Relaxed point defects in Li6HgSi3Te2S8 (C2)

Each is one defect in a periodic cell, named by the atoms that it adds and removes. Nearby atoms may have rearranged, and its site needn't be the most stable one. Unless it was free, the lattice is the bulk crystal's, which may come from another functional.

Te in place of one Li atom (Hg3Li17S24Si9Te7, charge +1), loosely relaxed in r2SCAN:
60
Lattice="6.1062 -8.6246 0.007 6.1062 8.6246 0.007 -0.0931 0 12.4026" pbc="T T T"
Si 5.991 -3.016 0.028
Si 6.059 8.324 0.016
S 10.425 -1.344 0.511
S 4.48 1.533 0.477
S 4.369 -4.174 0.58
Te 3.103 3.676 1.134
Li 2.691 -2.526 1.285
Li 8.878 0.356 1.269
Te 6.588 -7.335 1.903
Te 6.707 -1.433 1.888
Te 6.759 4.26 1.91
Li 4.757 6.129 2.513
Li 4.621 -5.5 2.577
Li 4.577 0.261 2.598
S 2.915 -1.289 3.333
S 9.036 1.577 3.341
S 9.16 -3.86 3.586
Si 1.216 -0.17 3.836
Si 7.283 -2.904 3.92
Si 7.363 2.704 3.867
S 5.644 -4.155 4.311
S 5.591 1.61 4.302
S 5.611 7.325 4.377
Li 3.62 -2.918 4.967
Li 9.746 -0.014 5.005
Li 3.635 2.834 5.026
S 1.852 1.21 5.357
S 7.954 4.053 5.409
S 7.877 -1.57 5.451
Hg 6.08 -5.913 6.246
Hg 6.038 5.571 6.227
Hg 5.939 -0.095 6.259
S 4.096 -1.686 7.023
S 10.266 1.227 7.034
S 4.124 4.07 7.054
Li 8.47 -2.867 7.437
Li 2.342 0 7.42
Li 8.486 2.865 7.46
S 6.483 -4.114 8.092
S 6.49 1.611 8.108
S 6.489 7.355 8.095
Si 4.727 -3.019 8.565
Si 10.871 -0.13 8.571
Si 4.751 2.72 8.583
S 3.066 -4.147 9.119
S 9.165 -1.234 9.055
S 3.073 1.588 9.109
Li 7.442 -5.541 9.764
Li 7.499 0.292 9.846
Li 7.493 6.049 9.838
Te 5.423 -7.238 10.539
Te 5.378 -1.429 10.508
Te 5.436 4.291 10.489
Li 9.495 -2.465 11.039
Li 3.183 0.279 11.115
Li 9.472 3.205 11.139
S 7.67 -3.971 11.651
S 7.806 1.574 11.841
S 1.585 -1.36 11.87
Si 6.136 2.687 12.359

Te in place of one Li atom (Hg3Li17S24Si9Te7, charge +3), loosely relaxed in r2SCAN:
60
Lattice="6.1062 -8.6246 0.007 6.1062 8.6246 0.007 -0.0931 0 12.4026" pbc="T T T"
Si 5.933 -3.018 0.116
S 4.515 1.206 0.382
S 4.271 -4.133 0.598
S 10.638 -1.069 0.665
Li 8.842 0.456 1.249
Te 2.929 3.224 1.242
Li 2.523 -2.547 1.294
Te 6.732 -7.127 1.865
Te 6.758 -1.432 1.914
Te 6.515 4.172 1.86
Li 4.548 -5.322 2.618
Li 4.713 0.213 2.62
Li 4.724 6.214 2.609
S 2.976 -1.252 3.276
S 9.042 1.668 3.282
S 9.051 -3.984 3.452
Si 7.329 2.721 3.85
Si 7.229 -2.922 3.933
Si 1.373 -0.128 3.936
S 5.624 1.569 4.34
S 5.696 7.492 4.339
S 5.612 -4.154 4.375
Li 9.747 0.06 4.944
Li 3.642 -2.856 4.981
Li 3.75 2.883 5.062
S 7.94 4.132 5.324
S 7.969 -1.613 5.41
S 1.94 1.301 5.378
Hg 6.073 -5.959 6.317
Hg 6.016 -0.121 6.297
Hg 6.13 5.594 6.327
S 4.161 -1.676 7.048
S 10.227 1.208 7.013
S 4.14 4.146 7.046
Li 2.402 -0.003 7.39
Li 8.484 2.923 7.396
Li 8.472 -2.838 7.468
S 6.514 -4.15 8.081
S 6.502 1.68 8.092
S 6.535 7.394 8.082
Si 10.882 -0.132 8.537
Si 4.735 2.749 8.544
Si 4.754 -3.065 8.556
S 3.063 1.605 9.032
S 3.062 -4.141 9.106
S 9.235 -1.262 9.132
Li 7.538 -5.474 9.775
Li 7.58 0.35 9.756
Li 7.417 5.986 9.832
Te 5.453 -7.152 10.445
Te 5.568 -1.537 10.489
Te 5.295 4.245 10.578
Li 3.347 0.162 10.873
Li 9.43 3.234 11.133
Li 9.447 -2.292 11.27
S 1.69 -1.304 11.792
S 7.794 1.561 11.796
S 7.649 -4.069 11.859
Si 6.128 8.451 12.226
Si 6.057 2.551 12.311

Te in place of one Li atom (Hg3Li17S24Si9Te7, charge -1), loosely relaxed in r2SCAN:
60
Lattice="6.1062 -8.6246 0.007 6.1062 8.6246 0.007 -0.0931 0 12.4026" pbc="T T T"
Si 6.172 2.643 0.029
Si 6.133 8.41 0.073
S 4.436 -4.107 0.601
S 10.482 -1.204 0.613
S 4.449 1.59 0.56
Li 2.732 3.208 1.1
Li 2.785 -2.417 1.433
Li 8.913 0.471 1.441
Te 6.809 -7.092 1.827
Te 6.897 -1.521 1.895
Te 6.677 4.31 1.877
Li 4.294 5.775 2.395
Li 5.154 0.482 2.467
Li 4.623 -5.47 2.578
S 8.768 -4.414 3.318
S 3.523 -0.921 3.262
S 8.998 1.77 3.48
Si 1.73 0.091 3.676
S 6.658 7.02 3.671
Si 7.217 -3.129 3.869
Si 7.339 2.901 3.956
S 5.406 -4.112 4.363
S 5.599 1.748 4.378
Te 10.487 -1.249 4.553
Li 3.419 -2.718 4.963
Li 3.585 2.884 5.078
S 7.789 -1.792 5.443
S 1.853 1.249 5.45
S 7.757 4.262 5.539
Hg 5.843 -5.955 6.125
Hg 5.929 -0.1 6.134
Hg 5.553 5.603 6.278
S 4.092 -1.651 7.076
S 10.152 1.277 7.172
S 3.889 3.911 7.233
Li 2.311 -0.014 7.498
Li 8.369 2.944 7.512
Li 8.374 -2.873 7.564
S 6.4 -4.166 8.101
S 6.418 1.569 8.149
S 6.425 7.372 8.111
Si 4.714 -3.006 8.613
Si 10.836 -0.088 8.635
Si 4.665 2.614 8.716
S 3.024 -4.092 9.193
S 9.159 -1.235 9.162
S 3.026 1.458 9.3
Li 7.461 -5.493 9.823
Li 7.486 0.309 9.908
Li 7.434 6.099 9.876
Te 5.42 4.253 10.547
Te 5.429 -7.217 10.582
Te 5.414 -1.455 10.553
Li 9.474 -2.468 11.19
Li 9.461 3.238 11.218
Li 3.314 0.223 11.311
S 7.775 -4.118 11.767
S 1.608 -1.353 11.948
S 7.803 1.577 11.922
Si 6.067 -3.086 12.403

Te in place of one Li atom (Hg3Li17S24Si9Te7, charge -3), loosely relaxed in r2SCAN:
60
Lattice="6.1062 -8.6246 0.007 6.1062 8.6246 0.007 -0.0931 0 12.4026" pbc="T T T"
Si 0.167 -0.182 0.074
S 4.379 -4.344 0.494
S 10.609 -1.177 0.603
S 4.459 1.609 0.623
Si 6.451 2.321 0.555
Li 9.355 0.907 0.98
Li 2.832 3.3 1.23
Li 2.942 -2.521 1.299
Te 6.835 -1.554 1.454
Te 6.825 -7.132 1.92
Te 6.79 4.471 1.935
S 7.357 1.234 2.268
Li 4.769 6.214 2.594
Li 4.964 0.461 2.687
S 9.163 -3.925 3.276
S 3.123 -1.113 3.326
Si 7.453 -2.752 3.664
Si 1.387 -0.06 3.846
Te 9.799 2.056 3.778
Si 7.348 2.828 3.874
S 5.725 -3.776 4.036
S 5.836 7.357 4.379
S 5.467 1.977 4.606
Li 3.662 -2.847 4.905
Li 3.454 3.126 5.074
S 7.991 -1.435 5.293
Li 10.006 -0.148 5.253
S 1.808 1.333 5.42
S 7.917 4.241 5.52
Hg 5.661 -5.887 5.669
Hg 5.997 0.006 6.148
Hg 6.107 5.548 6.527
S 4.106 -1.577 6.96
S 4.001 4.194 7.166
S 10.11 1.109 7.3
Li 8.3 -2.774 7.42
Li 2.303 0.074 7.456
Li 8.411 2.875 7.463
S 6.325 -4.196 7.836
S 6.406 1.69 8.134
S 6.44 7.409 8.236
Si 4.703 -2.991 8.453
Si 4.706 2.86 8.712
Si 10.736 -0.215 8.777
S 2.987 -4.049 9.019
S 3.069 1.608 9.157
S 9.099 -1.398 9.309
Li 7.391 -5.493 9.594
Li 7.395 0.246 9.783
Li 7.359 5.998 9.95
Te 5.425 -1.591 10.46
Te 5.44 -7.243 10.586
Te 5.413 4.249 10.665
Li 9.428 3.31 11.009
Li 3.443 0.377 11.2
Li 9.456 -2.662 11.317
S 7.83 1.681 11.582
S 7.722 -4.401 11.676
S 1.756 -1.267 11.868
Si 6 -3.371 12.298

Te in place of one Li atom (Hg3Li17S24Si9Te7, charge +2, atomic moments summing to 0.6 μB), loosely relaxed in r2SCAN:
60
Lattice="6.1062 -8.6246 0.007 6.1062 8.6246 0.007 -0.0931 0 12.4026" pbc="T T T"
Si 5.943 -3.016 0.066
S 4.519 1.36 0.426
S 4.309 -4.162 0.588
S 10.509 -1.264 0.573
Te 3.05 3.468 1.169
Li 2.612 -2.541 1.293
Li 8.854 0.372 1.26
Te 6.611 -7.246 1.91
Te 6.71 -1.431 1.898
Te 6.645 4.213 1.885
Li 4.571 -5.416 2.599
Li 4.631 0.234 2.616
Li 4.743 6.185 2.577
S 2.928 -1.269 3.306
S 9.031 1.609 3.308
S 9.102 -3.914 3.493
Si 7.242 -2.913 3.916
Si 1.274 -0.143 3.881
Si 7.343 2.704 3.86
S 5.618 -4.157 4.339
S 5.599 1.586 4.323
S 5.638 7.403 4.376
Li 3.617 -2.891 4.971
Li 9.733 0.022 4.986
Li 3.68 2.862 5.039
S 7.912 -1.599 5.426
S 1.888 1.255 5.368
S 7.947 4.078 5.373
Hg 6.078 -5.931 6.287
Hg 5.961 -0.117 6.274
Hg 6.086 5.587 6.272
S 4.111 -1.686 7.032
S 10.245 1.219 7.032
S 4.131 4.108 7.047
Li 8.462 -2.86 7.445
Li 2.356 -0.001 7.409
Li 8.476 2.882 7.437
S 6.49 -4.131 8.096
S 6.486 1.633 8.101
S 6.502 7.368 8.099
Si 4.729 -3.042 8.56
Si 10.866 -0.135 8.561
Si 4.738 2.731 8.562
S 3.053 -4.145 9.111
S 9.183 -1.253 9.083
S 3.058 1.599 9.073
Li 7.465 -5.522 9.775
Li 7.522 0.308 9.808
Li 7.459 6.025 9.847
Te 5.422 -7.216 10.507
Te 5.444 -1.474 10.49
Te 5.381 4.258 10.533
Li 3.253 0.227 11.005
Li 9.463 -2.412 11.124
Li 9.456 3.219 11.127
S 7.647 -4.027 11.764
S 1.631 -1.326 11.848
S 7.823 1.561 11.816
Si 6.119 2.608 12.335
Si 6.029 8.376 12.349

Te in place of one Li atom (Hg3Li17S24Si9Te7, charge -2, atomic moments summing to 0.6 μB), loosely relaxed in r2SCAN:
60
Lattice="6.1062 -8.6246 0.007 6.1062 8.6246 0.007 -0.0931 0 12.4026" pbc="T T T"
Si 0.152 -0.195 0.036
S 4.39 -4.359 0.489
S 10.598 -1.21 0.545
Si 6.491 2.305 0.565
S 4.521 1.554 0.671
Li 9.366 0.833 0.901
Li 2.866 3.264 1.221
Li 2.922 -2.536 1.266
Te 6.738 -1.635 1.622
Te 6.803 -7.143 1.894
Te 6.753 4.462 1.921
S 7.407 1.186 2.302
Li 4.683 6.174 2.556
Li 4.872 0.405 2.753
S 9.132 -4.021 3.318
S 3.068 -1.169 3.322
Te 9.702 2.144 3.596
Si 7.421 -2.888 3.747
Si 1.336 -0.095 3.814
Si 7.282 2.883 3.896
S 5.674 -3.968 4.146
S 5.756 7.349 4.333
S 5.455 1.941 4.602
Li 3.626 -2.856 4.939
Li 9.936 -0.099 5.131
Li 3.451 3.072 5.118
S 7.958 -1.488 5.298
S 1.803 1.277 5.396
S 7.877 4.254 5.532
Hg 5.804 -5.849 5.882
Hg 6.004 0.002 6.201
Hg 6.035 5.594 6.479
S 4.126 -1.584 6.973
S 10.193 1.219 7.15
S 4.009 4.189 7.174
Li 8.35 -2.75 7.427
Li 2.357 0.084 7.453
Li 8.414 2.918 7.474
S 6.389 -4.132 7.95
S 6.439 1.701 8.136
S 6.478 7.453 8.177
Si 4.722 -2.957 8.504
Si 10.82 -0.108 8.687
Si 4.731 2.862 8.724
S 3.005 -4.026 9.032
S 9.147 -1.255 9.187
S 3.094 1.611 9.165
Li 7.459 -5.462 9.672
Li 7.388 0.266 9.789
Li 7.345 6.017 9.917
Te 5.435 -1.549 10.509
Te 5.456 -7.194 10.566
Te 5.428 4.249 10.675
Li 9.426 3.328 11.006
Li 9.486 -2.603 11.184
Li 3.447 0.384 11.215
S 7.856 1.676 11.588
S 7.77 -4.314 11.721
S 1.75 -1.266 11.84
Si 5.998 -3.357 12.316

Te in place of one Li atom (Hg3Li17S24Si9Te7, charge -4, atomic moments summing to 0.6 μB), relaxed in r2SCAN:
60
Lattice="6.1062 -8.6246 0.007 6.1062 8.6246 0.007 -0.0931 0 12.4026" pbc="T T T"
Si 0.145 -0.154 0.058
S 4.39 -4.39 0.485
S 10.595 -1.141 0.623
S 4.464 1.576 0.65
Si 6.49 2.154 0.697
Li 9.421 1.005 1.083
Li 2.888 -2.605 1.164
Li 2.858 3.312 1.224
Te 6.87 -1.567 1.401
Te 6.877 -7.151 1.924
Te 6.785 4.392 1.906
S 7.383 1.116 2.348
Li 4.838 6.221 2.576
Li 4.951 0.384 2.712
S 9.217 -3.879 3.239
S 3.153 -1.303 3.172
Si 7.484 -2.727 3.643
Si 1.509 -0.157 3.787
Te 9.835 2.226 3.849
Si 7.378 2.826 3.91
S 5.815 -3.79 4.064
S 5.881 7.38 4.349
S 5.478 1.986 4.6
Li 3.72 -2.93 4.891
Li 3.457 3.145 5.003
S 8.04 -1.369 5.242
Li 10.072 -0.041 5.214
S 2.158 1.138 5.313
S 7.87 4.298 5.546
Hg 5.899 -6.002 5.852
Hg 6.005 0.014 6.146
Hg 6.017 5.553 6.519
S 4.103 -1.561 6.959
S 3.913 4.187 7.123
S 9.905 1.076 7.335
Li 8.29 -2.7 7.414
Li 2.286 0.052 7.445
Li 8.366 2.943 7.476
S 6.354 -4.055 7.964
S 6.36 1.725 8.132
S 6.341 7.455 8.19
Si 4.696 -2.919 8.504
Si 4.646 2.891 8.694
Si 10.624 -0.207 8.779
S 2.968 -3.992 9.04
S 3.03 1.608 9.149
S 9.038 -1.424 9.378
Li 7.354 -5.497 9.585
Li 7.353 0.265 9.789
Li 7.276 6.032 9.88
Te 5.359 -1.53 10.53
Te 5.387 -7.228 10.569
Te 5.366 4.287 10.61
Li 9.374 3.329 11.005
Li 3.401 0.404 11.211
Li 9.432 -2.669 11.364
S 7.818 1.669 11.628
S 7.711 -4.43 11.663
S 1.708 -1.257 11.805
Si 5.998 -3.387 12.29

Te in place of one Si atom (Hg3Li18S24Si8Te7, charge +2), loosely relaxed in r2SCAN:
60
Lattice="6.1062 -8.6246 0.007 6.1062 8.6246 0.007 -0.0931 0 12.4026" pbc="T T T"
Te 6.066 -3.3 0.046
Si 6.117 8.502 0.014
Si 6.103 2.5 0.114
S 10.527 -1.168 0.634
S 4.466 1.35 0.628
S 3.988 -4.136 0.725
Li 8.934 0.518 1.211
Li 2.956 3.143 1.21
Li 2.454 -2.388 1.354
Te 6.761 -7.105 1.869
Te 6.644 4.215 1.915
Te 6.806 -1.423 1.974
Li 4.59 -5.528 2.647
Li 4.62 6.079 2.569
Li 4.619 0.23 2.691
S 9.068 -4.162 3.279
S 2.898 -1.24 3.362
S 8.983 1.561 3.352
Si 1.237 -0.071 3.845
Si 7.412 -3.062 3.889
Si 7.326 2.712 3.89
S 5.626 -4.11 4.307
S 5.605 7.422 4.3
S 5.596 1.586 4.382
Li 3.607 -2.892 4.967
Li 9.748 0.009 5.021
Li 3.626 2.888 4.973
S 8.009 -1.699 5.412
S 1.851 1.266 5.385
S 7.927 4.099 5.394
Hg 6.056 -5.855 6.187
Hg 6.067 -0.211 6.181
Hg 6.012 5.629 6.168
S 4.144 -1.679 7.03
S 10.242 1.308 7.008
S 4.099 4.08 7.055
Li 2.306 -0.073 7.321
Li 8.465 2.923 7.448
Li 8.441 -2.878 7.516
S 6.496 1.633 8.077
S 6.428 7.392 8.068
S 6.45 -4.154 8.159
Si 10.853 -0.031 8.542
Si 4.691 2.619 8.474
Si 4.697 -3.051 8.555
S 9.154 -1.139 9.042
S 3.089 1.424 9.02
S 2.982 -4.097 9.143
Li 7.654 -5.54 9.748
Li 7.468 0.344 9.803
Li 7.481 6.219 9.825
Te 5.45 -7.12 10.517
Te 5.342 -1.426 10.472
Te 5.176 4.131 10.626
Li 9.397 3.218 11.147
Li 9.394 -2.018 11.164
Li 3.185 0.403 11.2
S 9.015 -4.339 11.394
S 7.735 1.604 11.788
S 1.582 -1.252 11.853

Te in place of one Si atom (Hg3Li18S24Si8Te7, charge +1, atomic moments summing to 0.6 μB), loosely relaxed in r2SCAN:
60
Lattice="6.1062 -8.6246 0.007 6.1062 8.6246 0.007 -0.0931 0 12.4026" pbc="T T T"
Si 6.114 8.524 0.014
Si 6.105 2.476 0.147
S 3.913 -4.231 0.629
S 10.529 -1.137 0.651
S 4.433 1.39 0.684
Li 2.952 3.215 1.246
Li 2.576 -2.373 1.303
Li 8.852 0.452 1.343
Te 6.759 -7.077 1.865
Te 6.678 4.232 1.907
Te 6.837 -1.378 2.024
Li 4.6 -5.438 2.594
Li 4.637 6.082 2.56
Li 4.73 0.206 2.725
S 9.099 -4.125 3.319
S 2.911 -1.209 3.329
S 9.057 1.649 3.412
Si 1.249 -0.055 3.831
Si 7.438 -2.964 3.859
Si 7.359 2.75 3.905
S 5.653 -4.07 4.276
S 5.616 7.436 4.289
S 5.627 1.64 4.419
Li 3.636 -2.867 4.926
Li 9.728 -0.007 5.018
Li 3.62 2.907 4.986
S 1.841 1.272 5.385
S 7.938 4.153 5.405
S 8.057 -1.73 5.508
Hg 6.003 -5.826 6.102
Hg 6.129 -0.223 6.15
Hg 6.009 5.644 6.175
S 4.142 -1.661 6.976
S 10.24 1.287 7.007
S 4.104 4.08 7.082
Li 2.315 -0.067 7.33
Li 8.46 2.915 7.425
Li 8.421 -2.92 7.58
S 6.405 -4.178 8.127
S 6.497 1.626 8.094
S 6.427 7.386 8.075
Si 4.673 -3.029 8.518
Si 10.841 -0.048 8.549
Si 4.695 2.612 8.494
S 3.077 1.438 9.043
S 2.949 -4.084 9.094
S 9.148 -1.155 9.076
Li 7.605 -5.514 9.769
Li 7.417 0.296 9.822
Li 7.45 6.199 9.845
Te 5.421 -7.134 10.494
Te 5.341 -1.517 10.482
Te 5.197 4.118 10.646
Li 9.328 3.166 11.09
Li 9.303 -1.998 11.24
Li 3.243 0.383 11.219
S 9.029 -4.34 11.385
S 1.58 -1.229 11.846
S 7.706 1.524 11.828
Te 5.93 -3.615 12.169

Li in place of one S atom (Hg3Li19S23Si9Te6, charge +1), loosely relaxed in r2SCAN:
60
Lattice="6.1062 -8.6246 0.007 6.1062 8.6246 0.007 -0.0931 0 12.4026" pbc="T T T"
Si 5.978 -3.055 0.016
Si 6.049 2.655 0.024
S 10.412 -1.307 0.441
S 4.217 -4.038 0.569
S 4.331 1.594 0.572
Li 8.743 0.323 1.244
Li 2.589 3.203 1.179
Li 2.657 -2.323 1.397
Te 6.557 -7.194 1.772
Te 6.605 -1.466 1.949
Te 6.641 4.297 1.931
Li 4.443 6.041 2.415
Li 4.548 -5.376 2.513
Li 4.578 0.394 2.604
S 8.939 -4.214 3.245
S 9.032 1.612 3.3
S 2.824 -0.927 3.631
Si 7.263 -3.096 3.84
Si 0.952 -0.017 3.813
Si 7.36 2.721 3.837
S 5.461 7.269 4.236
S 5.606 -4.276 4.396
S 5.625 1.604 4.387
Li 4.631 3.772 4.595
Li 3.646 -2.889 4.972
Li 9.629 -0.047 4.979
Hg 6.413 -6.725 5.401
S 7.959 -1.758 5.371
S 7.957 4.095 5.374
Hg 6.219 5.735 6.238
Hg 6.169 -0.22 6.301
Li 3.141 1.839 6.339
S 10.352 1.206 6.925
S 4.206 -1.692 7.011
S 4.184 4.069 6.973
Li 8.368 -2.97 7.449
Li 8.626 2.893 7.433
S 6.427 -4.274 7.993
S 6.564 1.638 8.097
S 6.476 7.327 8.139
Si 4.83 -3.087 8.547
Li 2.669 -0.687 8.456
Si 10.813 -0.123 8.504
Si 4.825 2.748 8.548
S 3.063 1.613 8.888
S 9.131 -1.253 9.019
S 3.037 -4.059 9.091
Li 7.421 -5.423 9.787
Li 7.488 0.292 9.888
Li 7.338 5.894 9.983
Te 5.374 -7.211 10.44
Te 5.38 -1.434 10.483
Te 5.263 4.264 10.54
Li 9.22 -2.511 11.084
Li 9.383 3.266 11.149
Li 3.274 0.411 11.155
S 7.573 -4.155 11.843
S 1.594 -1.262 11.83
S 7.684 1.637 11.869
Si 5.928 8.387 12.307

Li in place of one S atom (Hg3Li19S23Si9Te6, charge +3), loosely relaxed in r2SCAN:
60
Lattice="6.1062 -8.6246 0.007 6.1062 8.6246 0.007 -0.0931 0 12.4026" pbc="T T T"
Si 6.128 2.667 0.018
S 10.522 -1.293 0.41
S 4.376 -4.148 0.493
S 4.421 1.632 0.642
Li 2.736 -2.516 1.054
Li 8.839 0.366 1.173
Li 2.758 3.302 1.164
Te 6.689 -7.22 1.7
Te 6.699 -1.431 1.861
Te 6.713 4.356 1.876
Li 4.493 5.992 2.409
Li 4.598 -5.442 2.464
Li 4.717 0.363 2.564
S 9.059 1.652 3.228
S 8.953 -4.175 3.262
Si 0.962 -0.463 3.276
S 2.904 -0.958 3.559
Si 7.336 -2.97 3.793
Si 7.395 2.77 3.781
S 5.545 -4.074 4.209
S 5.677 1.647 4.32
S 5.538 7.276 4.267
Li 9.641 0.011 4.827
Li 4.06 3.272 4.86
Li 3.599 -2.823 4.988
S 7.969 -1.68 5.366
S 8.035 4.091 5.369
Hg 6.183 -0.097 6.212
Hg 5.52 -5.458 6.264
Hg 6.2 5.448 6.402
Li 2.376 0.139 6.916
S 10.264 1.219 6.87
S 4.172 -1.564 7.031
S 4.14 4.091 7.062
Li 8.492 -2.846 7.408
Li 8.474 2.907 7.478
S 6.612 7.468 7.942
S 6.482 -4.043 8.132
S 6.514 1.613 8.104
Si 10.921 -0.062 8.472
Si 4.778 -2.894 8.615
Si 4.742 2.666 8.55
S 3.005 1.509 8.919
S 9.269 -1.214 8.98
S 3.019 -3.942 9.079
Li 2.765 -0.993 9.234
Li 7.532 -5.447 9.814
Li 7.58 0.321 9.846
Li 7.108 5.872 9.83
Te 5.388 -7.113 10.371
Te 5.436 -1.349 10.54
Te 5.218 4.193 10.531
Li 9.316 -2.471 11.054
Li 9.354 3.313 11.094
Li 3.293 0.61 11.247
S 1.645 -1.22 11.615
S 7.701 -4.123 11.802
S 7.749 1.653 11.822
Si 5.972 8.415 12.161
Si 5.994 -3.077 12.387

Li in place of one S atom (Hg3Li19S23Si9Te6, charge -1), loosely relaxed in r2SCAN:
60
Lattice="6.1062 -8.6246 0.007 6.1062 8.6246 0.007 -0.0931 0 12.4026" pbc="T T T"
Si 6.129 2.703 0.021
S 4.389 -4.126 0.504
S 10.505 -1.191 0.56
S 4.354 1.764 0.627
Li 2.837 -2.396 1.247
Li 8.73 0.334 1.3
Li 2.641 3.384 1.352
Te 6.706 -7.106 1.904
Te 6.613 -1.431 1.864
Te 6.945 4.255 1.873
Li 5.268 6.323 2.407
Li 4.557 -5.421 2.539
Li 4.62 0.351 2.522
S 2.929 -1.138 3.335
S 9.095 1.569 3.342
Si 7.263 -3.275 3.658
Hg 3.984 4.357 3.833
Si 1.234 -0.032 3.879
Si 7.438 2.709 3.917
S 5.328 -4.05 4.333
S 5.748 1.465 4.304
S 5.696 7.413 4.412
Li 3.401 -2.816 5.032
Li 9.72 -0.097 4.977
S 8.008 -1.887 5.256
S 1.782 1.377 5.394
S 7.829 4.088 5.441
Li 3.987 2.278 5.642
Hg 5.78 -5.795 6.092
Hg 6.242 -0.37 6.199
Li 6.019 5.634 6.207
S 4.107 -1.584 7.048
S 10.158 1.211 7.037
S 4.222 4.119 7.104
Li 8.474 -2.919 7.424
Li 2.231 0.067 7.481
Li 8.378 2.9 7.466
S 6.413 7.35 8.037
S 6.413 -4.105 8.085
S 6.425 1.568 8.092
Si 4.696 -2.965 8.57
Si 10.848 -0.136 8.565
Si 4.735 2.755 8.622
S 3.004 -4.073 9.11
S 9.144 -1.239 9.11
S 3.045 1.639 9.176
Li 7.444 0.295 9.835
Li 7.444 6.156 9.834
Li 7.457 -5.39 9.856
Te 5.365 -7.148 10.493
Te 5.372 -1.423 10.504
Te 5.437 4.321 10.548
Li 9.44 -2.48 11.158
Li 3.33 0.428 11.233
Li 9.352 3.246 11.151
S 7.693 1.564 11.845
S 7.753 -4.087 11.87
S 1.612 -1.195 11.864
Si 6.006 -3.033 12.383
Si 6.011 8.522 12.395

Li in place of one S atom (Hg3Li19S23Si9Te6, charge -3), loosely relaxed in r2SCAN:
60
Lattice="6.1062 -8.6246 0.007 6.1062 8.6246 0.007 -0.0931 0 12.4026" pbc="T T T"
Si 6.076 2.694 0.014
Si 6.133 -3.086 0.058
S 10.461 -1.261 0.5
S 4.389 1.637 0.647
S 4.514 -4.225 0.725
Li 2.823 -2.524 0.919
Li 2.603 3.161 1.12
Li 8.811 0.374 1.255
Te 6.854 4.431 1.725
Te 6.747 -7.301 1.823
Te 6.837 -1.486 1.921
Li 4.673 6.038 2.454
Li 4.745 0.172 2.601
Li 4.838 -5.449 2.75
S 3.03 -1.544 3.039
S 9.103 -4.254 3.124
S 9.049 1.724 3.263
Si 1.557 -0.196 3.8
Si 7.396 2.919 3.767
Si 7.505 -3.092 3.88
S 5.591 1.955 4.126
S 5.727 7.36 4.181
S 5.85 -4.202 4.472
Li 4.529 3.916 4.804
Li 9.832 0.036 4.926
Li 3.831 -2.803 5.076
Li 3.302 1.271 5.243
S 8.254 -1.757 5.303
S 7.954 4.188 5.388
Hg 5.45 -0.627 5.658
Hg 6.067 5.847 6.202
Hg 7.051 -6.544 6.389
S 10.129 1.239 7.006
S 4.056 4.213 7.114
Li 8.175 -2.804 7.455
S 3.274 -1.949 7.525
Li 8.342 2.837 7.503
Li 2.096 0.072 7.994
S 6.28 1.619 7.993
S 6.158 -4.016 8.057
S 6.18 7.396 8.21
Si 10.526 -0.071 8.557
Si 4.721 2.82 8.612
Si 4.41 -3.173 8.789
S 8.898 -1.223 9.188
S 3.019 1.798 9.327
S 9.078 4.101 9.511
Li 7.594 5.986 9.611
Li 7.25 -5.324 9.708
Li 7.158 0.329 9.779
Te 5.298 -7.206 10.501
Te 5.396 4.362 10.557
Te 5.193 -1.503 10.652
Li 9.375 -2.521 11.133
Li 3.27 0.437 11.278
Li 9.432 3.033 11.528
S 1.581 -1.253 11.649
S 7.704 -4.141 11.759
S 7.607 1.503 11.847
Si 5.991 8.414 12.323

Li in place of one S atom (Hg3Li19S23Si9Te6, charge +2, atomic moments summing to 0.5 μB), loosely relaxed in r2SCAN:
60
Lattice="6.1062 -8.6246 0.007 6.1062 8.6246 0.007 -0.0931 0 12.4026" pbc="T T T"
Si 6.125 2.66 0.027
S 10.557 -1.294 0.422
S 4.344 -4.063 0.517
S 4.414 1.632 0.652
Li 2.776 -2.348 1.25
Li 8.889 0.359 1.176
Li 2.677 3.252 1.165
Te 6.695 -7.259 1.764
Te 6.731 -1.415 1.865
Te 6.734 4.342 1.877
Li 4.634 -5.465 2.42
Li 4.524 6.015 2.474
Li 4.668 0.318 2.575
Si 0.966 -0.847 2.971
S 8.952 -4.183 3.245
S 9.082 1.644 3.229
S 2.944 -0.995 3.617
Si 7.342 -2.977 3.79
Si 7.416 2.762 3.785
S 5.546 -4.079 4.192
S 5.679 1.641 4.293
S 5.507 7.295 4.318
Li 9.668 0.008 4.849
Li 4.065 3.269 4.856
Li 3.585 -2.84 4.959
S 7.959 -1.679 5.364
S 8.029 4.067 5.388
Hg 5.494 -5.467 6.239
Hg 6.132 -0.102 6.172
Hg 6.127 5.567 6.169
Li 2.322 0.113 6.847
S 10.246 1.225 6.909
S 4.156 -1.576 7.03
S 4.171 4.115 7.052
Li 8.508 -2.84 7.408
Li 8.447 2.922 7.503
S 6.607 7.464 7.971
S 6.478 -4.036 8.116
S 6.506 1.6 8.096
Si 10.939 -0.055 8.504
Si 4.747 2.679 8.533
Si 4.775 -2.892 8.614
S 3.002 1.526 8.893
S 9.274 -1.211 8.997
S 3.026 -3.943 9.108
Li 2.752 -0.962 9.227
Li 7.506 -5.444 9.8
Li 7.589 0.33 9.841
Li 7.117 5.891 9.855
Te 5.382 -7.106 10.396
Te 5.444 -1.337 10.528
Te 5.224 4.192 10.536
Li 9.334 -2.455 11.081
Li 9.369 3.327 11.137
Li 3.271 0.636 11.246
S 1.671 -1.203 11.631
S 7.689 -4.107 11.789
S 7.751 1.646 11.832
Si 6.016 8.46 12.223
Si 5.992 -3.051 12.394
